Relaxed surfaces of MnRh4Ge2 (R-3m)

Miller indices refer to the conventional cell with roughly a = 4.2 Å, c = 20.4 Å. A slab's termination, or an adsorbate's site, needn't be the most stable one. Unless it was free, the lattice is the bulk crystal's, which may come from another functional.

A (0001) slab (4 Ge, 2 Mn and 8 Rh atoms), relaxed in r2SCAN:
14
Lattice="4.1531 0 0 -2.0765 3.5967 0 0 0 26.2692" pbc="T T F"
Rh 0 2.398 7.294
Ge 0 0 7.933
Rh 2.077 1.199 8.873
Mn 0 2.398 9.744
Rh 0 0 10.617
Ge 2.077 1.199 11.504
Rh 0 2.398 12.294
Rh 2.077 1.199 13.976
Ge 0 2.398 14.765
Rh 0 0 15.652
Mn 2.077 1.199 16.526
Rh 0 2.398 17.396
Ge 0 0 18.336
Rh 2.077 1.199 18.975

A (01-15) slab (16 Ge, 8 Mn and 32 Rh atoms), relaxed in r2SCAN:
56
Lattice="4.1531 0 0 0 18.1315 0 0 0 24.4401" pbc="T T F"
Rh 0 4.571 7.402
Rh 2.077 13.637 7.402
Ge 2.077 3.276 7.616
Ge 0 12.342 7.616
Mn 2.077 0.399 7.875
Mn 0 9.465 7.875
Rh 0 1.923 8.052
Rh 2.077 10.989 8.052
Rh 2.077 8.03 8.547
Rh 0 17.095 8.547
Ge 0 6.562 8.777
Ge 2.077 15.628 8.777
Rh 2.077 5.174 9.236
Rh 0 14.24 9.236
Rh 2.077 2.32 9.946
Rh 0 11.386 9.946
Ge 0 0.946 10.26
Ge 2.077 10.012 10.26
Rh 0 8.583 10.49
Rh 2.077 17.649 10.49
Mn 2.077 7.135 10.871
Mn 0 16.201 10.871
Rh 0 5.693 11.198
Rh 2.077 14.759 11.198
Ge 2.077 4.202 11.539
Ge 0 13.268 11.539
Rh 0 2.821 11.885
Rh 2.077 11.887 11.885
Rh 0 0.004 12.555
Rh 2.077 9.07 12.555
Ge 0 7.689 12.901
Ge 2.077 16.755 12.901
Rh 2.077 6.198 13.242
Rh 0 15.264 13.242
Mn 0 4.756 13.57
Mn 2.077 13.822 13.57
Rh 2.077 3.308 13.95
Rh 0 12.373 13.95
Ge 0 1.879 14.18
Ge 2.077 10.945 14.18
Rh 2.077 0.506 14.494
Rh 0 9.571 14.494
Rh 0 6.717 15.204
Rh 2.077 15.783 15.204
Ge 2.077 5.329 15.663
Ge 0 14.395 15.663
Rh 0 3.861 15.893
Rh 2.077 12.927 15.893
Rh 0 0.902 16.388
Rh 2.077 9.968 16.388
Mn 2.077 2.426 16.565
Mn 0 11.492 16.565
Ge 0 8.615 16.824
Ge 2.077 17.681 16.824
Rh 2.077 7.32 17.038
Rh 0 16.386 17.038

A (11-20) slab (20 Ge, 10 Mn and 40 Rh atoms), relaxed in r2SCAN:
70
Lattice="7.1934 0 0 -2.3978 13.602 0 0 0 22.6462" pbc="T T F"
Mn 0 0 6.916
Mn 2.398 6.801 6.916
Rh 4.78 0.853 7.224
Ge 2.393 1.715 7.179
Ge 0.005 5.086 7.179
Rh 4.812 5.948 7.224
Rh -0.016 7.654 7.224
Ge 4.791 8.516 7.179
Ge 2.402 11.887 7.179
Rh 0.016 12.749 7.224
Rh 0.053 2.564 7.361
Rh 2.345 4.237 7.361
Rh 2.451 9.365 7.361
Rh 4.743 11.039 7.361
Mn 3.597 0 9.233
Rh 1.182 0.858 9.235
Rh 1.216 5.943 9.235
Mn -1.199 6.801 9.233
Rh 3.58 7.659 9.235
Rh 3.613 12.744 9.235
Ge 5.953 1.741 9.258
Rh 3.577 2.571 9.28
Rh 6.014 4.23 9.28
Ge 3.639 5.06 9.258
Ge 1.157 8.542 9.258
Rh -1.218 9.372 9.28
Rh 1.218 11.031 9.28
Ge -1.157 11.861 9.258
Mn 0 0 11.323
Rh 4.79 0.87 11.323
Ge 2.369 1.744 11.323
Rh -0.002 2.566 11.323
Rh 2.4 4.235 11.323
Ge 0.029 5.057 11.323
Rh 4.801 5.931 11.323
Mn 2.398 6.801 11.323
Rh -0.005 7.671 11.323
Ge 4.766 8.545 11.323
Rh 2.396 9.367 11.323
Rh 4.797 11.036 11.323
Ge 2.427 11.858 11.323
Rh 0.005 12.732 11.323
Mn 3.597 0 13.413
Rh 1.182 0.858 13.411
Ge 5.953 1.741 13.388
Rh 3.577 2.571 13.367
Rh 6.014 4.23 13.367
Ge 3.639 5.06 13.388
Rh 1.216 5.943 13.411
Mn -1.199 6.801 13.413
Rh 3.58 7.659 13.411
Ge 1.157 8.542 13.388
Rh -1.218 9.372 13.367
Rh 1.218 11.031 13.367
Ge -1.157 11.861 13.388
Rh 3.613 12.744 13.411
Rh 0.053 2.564 15.285
Rh 2.345 4.237 15.285
Rh 2.451 9.365 15.285
Rh 4.743 11.039 15.285
Rh 4.78 0.853 15.422
Rh 4.812 5.948 15.422
Rh -0.016 7.654 15.422
Rh 0.016 12.749 15.422
Ge 2.393 1.715 15.467
Ge 0.005 5.086 15.467
Ge 4.791 8.516 15.467
Ge 2.402 11.887 15.467
Mn 0 0 15.73
Mn 2.398 6.801 15.73

A (01-18) slab (20 Ge, 10 Mn and 40 Rh atoms), relaxed in r2SCAN:
70
Lattice="4.1531 0 0 0 23.5155 0 0 0 22.7757" pbc="T T F"
Mn 0 5.946 6.954
Mn 0 17.704 6.954
Ge 0 2.9 7.167
Ge 0 14.657 7.167
Rh 2.077 1.451 7.289
Rh 2.077 4.397 7.264
Ge 0 8.817 7.309
Rh 2.077 13.208 7.289
Rh 2.077 16.155 7.264
Ge 0 20.575 7.309
Rh 2.077 7.415 7.447
Rh 2.077 10.212 7.383
Rh 2.077 19.173 7.447
Rh 2.077 21.97 7.383
Rh 0 1.418 9.277
Mn 2.077 2.918 9.278
Rh 0 4.435 9.281
Ge 2.077 11.66 9.278
Rh 0 13.175 9.277
Mn 2.077 14.675 9.278
Rh 0 16.193 9.281
Ge 2.077 23.418 9.278
Ge 2.077 5.901 9.364
Rh 0 7.302 9.371
Rh 0 10.202 9.351
Ge 2.077 17.659 9.364
Rh 0 19.06 9.371
Rh 0 21.96 9.351
Rh 2.077 1.47 11.38
Ge 0 2.986 11.393
Rh 2.077 4.405 11.37
Rh 2.077 7.309 11.406
Ge 0 8.728 11.383
Rh 2.077 10.244 11.395
Mn 0 11.736 11.388
Rh 2.077 13.227 11.38
Ge 0 14.743 11.393
Rh 2.077 16.162 11.37
Rh 2.077 19.067 11.406
Ge 0 20.486 11.383
Rh 2.077 22.002 11.395
Mn 0 23.493 11.388
Rh 0 1.511 13.425
Rh 0 4.412 13.404
Ge 2.077 5.813 13.411
Rh 0 13.269 13.425
Rh 0 16.17 13.404
Ge 2.077 17.57 13.411
Ge 2.077 0.054 13.498
Rh 0 7.279 13.494
Mn 2.077 8.796 13.498
Rh 0 10.296 13.499
Ge 2.077 11.811 13.498
Rh 0 19.037 13.494
Mn 2.077 20.554 13.498
Rh 0 22.054 13.499
Rh 2.077 4.299 15.328
Rh 2.077 16.057 15.328
Rh 2.077 1.501 15.392
Rh 2.077 13.259 15.392
Ge 0 2.897 15.467
Rh 2.077 7.317 15.511
Rh 2.077 10.263 15.487
Ge 0 14.655 15.467
Rh 2.077 19.074 15.511
Rh 2.077 22.021 15.487
Ge 0 8.814 15.608
Ge 0 20.572 15.608
Mn 0 5.768 15.822
Mn 0 17.525 15.822
